Relaxed structures: RbScCuN2

Shear strain was applied to RbScCuN2 between [100] and [001]. The strain is the decrease of the right angle between them, in hundredths of a radian. Indices refer to the conventional cell of the ordered crystal (P-4m2). Only the atoms relaxed in the strained cells.

RbScCuN2 (P-4m2), spin-polarized, relaxed in PBE (VASP):
{"group": "P-4m2", "cell": {"a": 3.867, "c": 6.414}, "sites": [["Cu", "1a", 0, 0, 0], ["N", "2g", 0, 0.5, 0.1297], ["Rb", "1d", 0, 0, 0.5], ["Sc", "1b", 0.5, 0.5, 0]]}

RbScCuN2 (P-4m2), +1.8% shear strain between [100] and [001], spin-polarized, relaxed in PBE (VASP):
{"group": "Pm", "cell": {"a": 3.867, "b": 3.867, "c": 6.414, "beta": 91.03}, "sites": [["Cu", "1a", 0.9973, 0, 0.9999], ["N", "1a", 0.5013, 0, 0.1297], ["N", "1b", 0.9939, 0.5, 0.8703], ["Rb", "1a", 0.0098, 0, 0.5], ["Sc", "1b", 0.4977, 0.5, 0.0001]]}

RbScCuN2 (P-4m2), +3.6% shear strain between [100] and [001], spin-polarized, relaxed in PBE (VASP):
{"group": "Pm", "cell": {"a": 3.868, "b": 3.867, "c": 6.415, "beta": 92.06}, "sites": [["Cu", "1a", 0.9946, 0, 0.9996], ["N", "1a", 0.5025, 0, 0.1297], ["N", "1b", 0.9878, 0.5, 0.8703], ["Rb", "1a", 0.0196, 0, 0.5002], ["Sc", "1b", 0.4955, 0.5, 0.0002]]}

RbScCuN2 (P-4m2), +5.4% shear strain between [100] and [001], spin-polarized, relaxed in PBE (VASP):
{"group": "Pm", "cell": {"a": 3.869, "b": 3.867, "c": 6.416, "beta": 93.09}, "sites": [["Cu", "1a", 0.992, 0, 0.9992], ["N", "1a", 0.5039, 0, 0.1298], ["N", "1b", 0.9817, 0.5, 0.8702], ["Rb", "1a", 0.029, 0, 0.5005], ["Sc", "1b", 0.4933, 0.5, 0.0003]]}
